Relaxed structures: amorphous Fe63B14Co13Hf10

A learned potential made each cell by melting and quenching, and DFT then relaxed it at 0 K.

A cell of the glass, with its volume free (B13Co13Fe62Hf10), relaxed in r2SCAN:
98
Lattice="10.505 0 0 0 10.505 0 0 0 10.505" pbc="T T T"
Fe 1.842 0.428 0.013
Fe 8.759 6.089 0.093
Fe 0.627 6.695 0.15
Hf 2.877 2.843 0.261
Fe 3.719 9.067 0.792
Fe 6.478 8.943 0.866
Fe 1.12 8.85 1.036
B 8.693 1.564 1.14
Fe 9.979 0.022 1.211
Fe 9.016 3.552 1.27
Co 2.755 6.919 1.258
Fe 5.297 2.561 1.363
Fe 6.823 4.705 1.415
Fe 4.297 4.921 1.365
Co 0.627 2.316 1.476
B 9.761 7.684 1.709
Fe 3.401 0.806 1.83
Co 7.039 0.668 1.897
Fe 5.043 7.301 1.874
Co 7.683 7.006 1.995
Fe 1.483 4.537 2.148
Fe 9.743 5.588 2.184
Fe 8.324 9.262 2.354
Fe 5.213 10.054 2.727
Fe 1.013 7.027 2.814
Fe 7.435 2.76 2.884
B 5.427 3.73 2.968
Co 1.516 0.775 3.112
Fe 9.512 1.487 3.08
Fe 3.299 3.063 3.053
B 9.982 3.577 3.096
Fe 3.403 5.84 3.348
Fe 5.756 5.655 3.533
Hf 3.101 8.743 3.541
Fe 5.404 1.733 3.723
Co 8.036 5.056 3.743
Hf 0.099 9.3 3.699
B 3.501 0.728 3.92
Fe 9.062 7.232 4.071
Hf 6.39 8.139 4.083
Fe 0.987 2.707 4.416
Fe 0.12 5.142 4.367
B 2.242 4.424 4.492
Hf 7.937 0.116 4.889
B 10.32 0.935 4.872
Fe 6.042 3.792 4.997
Fe 1.982 6.587 4.998
Fe 4.901 10.233 5.188
Hf 8.843 3.08 5.307
Fe 1.904 0.49 5.503
Hf 3.697 2.504 5.696
Co 3.868 5.141 5.665
Co 4.159 7.519 5.723
Fe 6.478 6.074 5.853
Co 6.391 1.742 6.049
Fe 0.14 7.335 6.093
Fe 8.892 5.667 6.182
Fe 10.391 9.763 6.22
Fe 1.178 4.266 6.382
Fe 2.311 8.874 6.49
Fe 8.506 8.224 6.629
Co 10.26 1.631 6.828
Fe 6.093 8.39 6.782
B 1.692 2.108 6.885
B 5.051 4.197 7.017
Fe 7.119 4.167 7.331
Fe 4.326 10.14 7.424
Fe 6.73 10.471 7.646
Hf 2.269 6.535 7.721
Fe 5.103 6.208 7.758
B 4.144 8.084 7.812
Fe 8.055 1.946 7.896
Fe 9.647 3.829 7.863
Fe 3.112 3.936 7.934
Fe 5.368 2.24 7.957
Fe 1.147 0.236 8.14
Fe 9.132 10.225 8.154
Fe 3.15 1.428 8.298
Fe 9.992 6.163 8.335
Fe 7.517 6.6 8.283
Fe 0.347 8.417 8.425
B 1.04 4.705 8.505
B 7.599 8.771 8.521
Fe 1.123 2.726 8.761
Fe 2.766 9.064 9.117
Fe 5.655 8.559 9.184
Co 8.094 4.179 9.524
Hf 5.358 4.266 9.55
Fe 9.746 1.709 9.721
Fe 4.017 6.892 9.797
B 10.503 10.009 9.82
Co 2.456 5.125 10.026
Hf 5.041 0.543 10.084
Co 7.911 0.017 10.17
Fe 9.011 8.399 10.227
Fe 0.12 4.312 10.311
Fe 7.169 2.305 10.437
Fe 6.355 6.599 10.414

A cell of the glass, with its volume free (B15Co13Fe64Hf10), relaxed in r2SCAN:
102
Lattice="10.6171 0 0 0 10.6171 0 0 0 10.6171" pbc="T T T"
Co 7.75 5.281 0.079
Hf 3.532 2.372 0.194
B 7.445 1.72 0.285
B 1.316 10.272 0.318
Fe 0.701 1.628 0.363
Co 0.812 3.98 0.505
Co 9.93 9.883 0.577
Fe 6.062 3.405 0.685
Fe 5.622 9.224 0.737
Hf 1.747 6.522 0.853
Fe 8.926 3.054 0.97
Fe 8.073 7.962 1.016
B 10.247 7.788 1.092
Fe 5.753 0.982 1.445
Fe 5.804 5.848 1.365
Fe 2.999 0.005 1.502
Fe 3.427 4.482 1.535
Fe 9.562 5.843 1.547
Co 3.921 8.029 1.694
Fe 1.287 8.928 1.822
Fe 8.459 0.611 1.891
B 7.256 2.386 2.137
B 0.459 2.663 2.207
B 10.077 4.043 2.284
Fe 0.465 0.607 2.432
Fe 7.643 4.555 2.571
Co 5.992 7.798 2.73
Fe 2.581 2.141 2.769
Co 9.727 9.026 2.826
Fe 1.344 4.667 2.875
Fe 3.855 6.144 3.033
Hf 5.161 3.248 3.197
Fe 0.359 6.978 3.211
Fe 8.253 7.039 3.325
Fe 7.462 9.584 3.299
Fe 9.096 2.47 3.411
Hf 4.669 10.265 3.45
Fe 2.681 8.315 3.55
Fe 7.019 1.248 4.014
Co 9.657 4.86 4.03
B 2.162 6.291 4.138
Fe 1.956 0.004 4.184
Fe 5.953 5.923 4.158
Fe 9.678 0.148 4.361
Co 3.104 4.26 4.395
Hf 0.77 2.53 4.773
Fe 7.314 3.633 4.809
B 9.924 6.614 4.883
Fe 4.53 7.943 5.001
Fe 3.666 1.7 5.164
Fe 6.837 8.314 5.202
Fe 9.163 8.441 5.286
Fe 0.984 5.266 5.434
B 7.894 10.254 5.387
Fe 7.914 5.962 5.494
Hf 1.258 8.174 5.64
Fe 5.844 10.488 5.683
Fe 8.563 1.59 5.911
Fe 3.365 6.135 5.935
Fe 5.248 4.479 5.978
Fe 3.548 9.891 6.082
Fe 9.309 3.983 6.161
Fe 1.572 0.692 6.701
Fe 5.88 6.693 6.689
B 5.48 8.78 6.843
Hf 6.231 2.19 6.884
Fe 9.954 6.283 6.876
Fe 9.677 10.222 6.866
Hf 2.833 3.647 6.966
Co 10.41 2.049 7.313
Co 8.143 7.63 7.384
Fe 7.223 9.913 7.525
Co 3.866 7.835 7.61
Fe 3.817 1.232 7.697
B 8.468 2.941 7.664
Fe 7.301 4.948 7.75
Co 10.56 8.292 7.789
Fe 0.476 4.421 7.869
Fe 2.079 9.317 8.026
Fe 4.446 5.566 8.234
Fe 1.841 6.596 8.228
Fe 8.335 1.089 8.593
Fe 4.892 9.824 8.612
Fe 4.928 3.346 8.762
Fe 1.564 2.434 8.881
Fe 0.087 0.308 9.038
Fe 8.9 9.014 9.188
Hf 6.493 7.473 9.321
Fe 9.784 3.049 9.413
Fe 7.368 3.238 9.375
Fe 2.583 0.383 9.509
Fe 5.84 1.212 9.545
Hf 9.769 6.203 9.536
Fe 2.497 4.65 9.566
B 6.027 4.977 9.66
Fe 0.733 8.481 9.916
Fe 3.14 8.809 10.216
Fe 4.129 6.676 10.312
B 4.488 4.639 10.408
Co 7.466 10.236 10.444
B 9.184 1.135 10.524
B 4.379 0.046 10.569

A cell of the glass, with its volume free (B13Co13Fe62Hf10), relaxed in r2SCAN:
98
Lattice="10.5252 0 0 0 10.5252 0 0 0 10.5252" pbc="T T T"
Fe 9.836 0.507 0.068
Fe 2.488 7.793 0.191
Co 3.734 1.069 0.431
Co 1.774 2.26 0.43
B 9.203 5.545 0.409
B 6.947 7.996 0.363
B 5.707 9.258 0.401
Fe 2.912 4.585 0.528
Fe 5.468 2.642 0.567
Fe 10.128 3.412 0.616
Fe 1.68 10.334 0.719
Fe 10.449 8.707 0.982
Fe 7.979 1.562 1.281
Hf 7.562 4.216 1.28
Hf 0.747 6.087 1.334
B 6.327 6.44 1.304
Fe 8.083 9.637 1.32
Fe 8.4 7.054 1.378
Fe 5.759 0.403 1.549
B 0.307 1.667 1.715
Fe 3.816 9.31 1.761
Fe 4.259 6.771 2.097
Co 5.232 4.64 2.222
Fe 3.605 2.89 2.28
Fe 6.223 8.445 2.359
Fe 1.023 3.539 2.574
Fe 1.886 8.204 2.677
Fe 9.721 0.279 2.779
Fe 2.689 5.233 2.813
Fe 2.178 0.996 2.893
Fe 9.225 2.748 2.922
Fe 6.283 2.424 2.96
Fe 9.391 5.227 3.084
Fe 6.875 6.324 3.394
Hf 9.389 8.093 3.45
Co 4.605 0.318 3.535
Fe 7.229 10.5 3.546
B 2.833 9.698 3.799
B 3.816 2.104 4.183
Co 7.39 4.182 4.226
Fe 0.812 9.739 4.224
Fe 2.142 3.246 4.547
Hf 4.503 8.1 4.45
Fe 0.34 1.577 4.586
Hf 4.469 4.642 4.628
Fe 8.132 1.965 4.84
Hf 1.276 6.261 4.754
Fe 7.42 8.172 5.102
Fe 5.623 1.882 5.162
Fe 10.268 3.916 5.193
Co 8.869 6.15 5.198
Fe 9.046 10.286 5.38
Fe 2.992 0.528 5.472
Co 6.101 10.179 5.612
Fe 6.38 5.986 5.8
Fe 2.153 8.658 5.764
Fe 3.642 2.744 6.307
Fe 10.058 8.23 6.39
Co 0.81 0.095 6.607
Fe 3.672 6.714 6.626
Fe 9.667 1.971 6.714
Fe 1.452 2.376 6.808
Co 5.779 3.537 6.816
Co 5.784 7.984 6.766
Hf 8.147 4.183 6.901
Fe 2.071 4.75 6.893
Fe 7.344 1.375 7.113
B 4.176 4.771 7.079
B 1.574 7.127 7.091
Fe 10.396 5.842 7.156
Fe 3.896 9.408 7.225
Fe 7.78 9.305 7.265
Fe 4.945 1.183 7.53
B 0.008 3.745 7.497
Fe 8.144 6.918 7.553
B 5.897 9.958 7.628
Fe 9.387 0.115 8.086
Fe 5.767 5.755 8.135
Fe 2.702 0.739 8.344
B 2.787 7.783 8.258
B 4.506 7.604 8.41
Hf 0.931 9.176 8.833
Co 0.597 1.667 8.894
Fe 3.491 5.804 8.926
Fe 6.345 8.399 8.945
Hf 3.766 3.161 8.964
Fe 8.887 2.418 9.121
Fe 6.667 3.342 9.082
Fe 1.294 6.386 9.053
Co 1.181 4.042 9.174
Fe 9.416 4.737 9.16
Hf 6.843 0.515 9.603
Fe 8.609 8.859 9.626
Co 9.803 7.001 9.709
Fe 3.895 9.519 9.653
Fe 7.398 6.198 9.852
Fe 5.302 5 10.475
Fe 4.937 7.371 10.497

A cell of the glass, with its volume free (B15Co13Fe64Hf10), relaxed in r2SCAN:
102
Lattice="10.6089 0 0 0 10.6089 0 0 0 10.6089" pbc="T T T"
Fe 1.288 2.425 0.081
Fe 4.449 8.033 0.109
Fe 7.507 1.265 0.15
Fe 10.034 4.055 0.155
Fe 5.435 2.73 0.32
B 3.321 3.292 0.428
Fe 6.734 9.323 0.403
Fe 1.268 8.434 0.457
Co 1.806 4.603 0.676
Fe 9.044 7.949 0.709
Co 8.658 5.676 1.242
Fe 1.863 0.131 1.369
Fe 6.333 4.843 1.439
Fe 0.321 6.326 1.428
B 4.977 6.41 1.433
Co 7.997 3.185 1.55
Fe 2.915 6.622 1.537
Hf 4.514 0.017 1.629
Hf 9.97 1.355 1.747
B 2.772 8.848 1.75
Fe 3.981 4.356 2.032
Fe 6.785 7.354 2.091
Fe 8.229 9.788 2.225
Fe 6.77 1.116 2.336
Fe 0.173 9.337 2.323
Fe 10.354 3.879 2.544
Hf 2.333 2.403 2.679
Fe 4.439 8.123 2.741
Fe 5.746 3.128 3.02
Co 1.576 7.663 3.124
Fe 2.018 5.135 3.216
Fe 9.003 7.669 3.232
Fe 7.734 5.102 3.355
Fe 4.918 5.792 3.502
Co 6.216 9.537 3.468
B 0.917 0.662 3.669
Fe 2.464 9.93 3.673
Fe 8.124 2.429 3.77
Fe 10.278 5.788 3.871
B 7.675 0.301 3.968
Co 9.681 10.462 4.052
B 4.384 9.715 4.243
B 9.246 4.079 4.428
Co 6.591 7.108 4.444
Fe 10.532 2.365 4.498
Fe 3.946 3.65 4.723
B 3.305 5.602 4.904
Fe 3.451 7.74 4.888
Fe 0.093 8.444 4.863
Fe 7.909 8.941 5.024
Hf 5.605 1.168 5.146
Co 6.31 4.273 5.058
Fe 1.5 6.465 5.245
Fe 2.424 1.599 5.347
Fe 1.665 3.919 5.369
Fe 8.228 5.938 5.728
Fe 8.434 0.978 5.783
B 10.123 6.679 5.767
Fe 5.497 8.841 5.826
Fe 0.637 0.164 5.946
Fe 8.113 3.304 6
Fe 5.103 6.081 6.018
B 9.405 9.862 6.067
Fe 3.369 10.126 6.079
Fe 10.21 4.658 6.152
Fe 1.745 8.478 6.808
Fe 10.185 2.167 6.95
B 2.998 3.033 6.854
Fe 5.045 3.645 7.001
Fe 2.993 5.239 6.972
Fe 9.39 8.13 6.995
Fe 7.276 9.957 7.165
Fe 6.994 7.318 7.265
Fe 0.72 6.438 7.421
Co 4.01 7.937 7.423
B 5.092 10.31 7.385
Co 4.153 1.44 7.665
Fe 6.979 4.913 7.708
Fe 1.782 1.414 7.911
B 0.951 10.12 7.884
Fe 9.497 0.017 8.041
Hf 6.991 1.98 8.073
Fe 9.098 3.942 8.133
Hf 1.07 3.914 8.435
Fe 4.788 5.966 8.386
Fe 5.812 8.79 8.752
Fe 3.632 3.525 8.947
Fe 0.197 8.57 8.994
Hf 3.067 9.735 9.046
Fe 8.269 8.537 9.06
B 5.66 4.189 9.191
Hf 9.508 6.203 9.191
B 7.523 10.431 9.234
Fe 9.631 1.975 9.513
Hf 2.304 6.622 9.461
Fe 5.422 0.384 9.599
Co 0.784 0.241 9.861
Fe 7.622 3.915 10.003
Hf 6.653 6.557 10.089
Fe 3.333 1.438 10.227
Co 4.287 5.175 10.523
Co 9.24 10.136 10.528
